Relaxed crystal structures

TiCu6Zn (C2/m), relaxed in r2SCAN+rVV10:
{"group": "C2/m", "cell": {"a": 8.166, "b": 3.661, "c": 7.219, "beta": 116.12}, "sites": [["Ti", "2a", 0, 0, 0], ["Cu", "4i", 0.2492, 0, 0.3793], ["Cu", "4i", 0.2517, 0, 0.8724], ["Cu", "4i", 0.4957, 0, 0.2525], ["Zn", "2c", 0, 0, 0.5]]}

Cu3In (P63/mmc), relaxed in r2SCAN+rVV10:
{"group": "P6_3/mmc", "cell": {"a": 5.418, "c": 4.291}, "sites": [["Cu", "6h", 0.8434, 0.6868, 0.25], ["In", "2c", "1/3", "2/3", 0.25]]}

Cu6ZnGe (P-6m2), relaxed in r2SCAN+rVV10:
{"group": "P-6m2", "cell": {"a": 5.135, "c": 4.182}, "sites": [["Cu", "3j", 0.5017, 0.4983, 0], ["Cu", "3k", 0.8326, 0.1674, 0.5], ["Zn", "1a", 0, 0, 0], ["Ge", "1d", "1/3", "2/3", 0.5]]}

Cu6ZnGe (P-6m2), relaxed in optB86b-vdW:
{"group": "P-6m2", "cell": {"a": 5.192, "c": 4.228}, "sites": [["Cu", "3j", 0.5021, 0.4979, 0], ["Cu", "3k", 0.8326, 0.1674, 0.5], ["Zn", "1a", 0, 0, 0], ["Ge", "1d", "1/3", "2/3", 0.5]]}

Cu3Ga (P63/mmc), relaxed in r2SCAN+rVV10:
{"group": "P6_3/mmc", "cell": {"a": 5.147, "c": 4.181}, "sites": [["Cu", "6h", 0.8347, 0.6694, 0.25], ["Ga", "2c", "1/3", "2/3", 0.25]]}

Ca2CuAg (Amm2), relaxed in r2SCAN+rVV10:
{"group": "Amm2", "cell": {"a": 4.407, "b": 4.122, "c": 10.944}, "sites": [["Ca", "2a", 0, 0, 0], ["Ca", "2b", 0.5, 0, 0.2848], ["Cu", "2a", 0, 0, 0.7093], ["Ag", "2b", 0.5, 0, 0.5769]]}

Cu7As (P-6m2), relaxed in r2SCAN+rVV10:
{"group": "P-6m2", "cell": {"a": 5.142, "c": 4.161}, "sites": [["Cu", "3j", 0.5036, 0.4964, 0], ["Cu", "3k", 0.8344, 0.1656, 0.5], ["Cu", "1a", 0, 0, 0], ["As", "1d", "1/3", "2/3", 0.5]]}

TiCu6Zn (Pmm2), relaxed in r2SCAN+rVV10:
{"group": "Pmm2", "cell": {"a": 5.076, "b": 4.25, "c": 4.504}, "sites": [["Ti", "1a", 0, 0, 0.655], ["Cu", "1c", 0.5, 0, 0.6638], ["Cu", "2e", 0.2566, 0, 0.1565], ["Zn", "1d", 0.5, 0.5, 0.3494], ["Cu", "1b", 0, 0.5, 0.3236], ["Cu", "2f", 0.2528, 0.5, 0.8423]]}
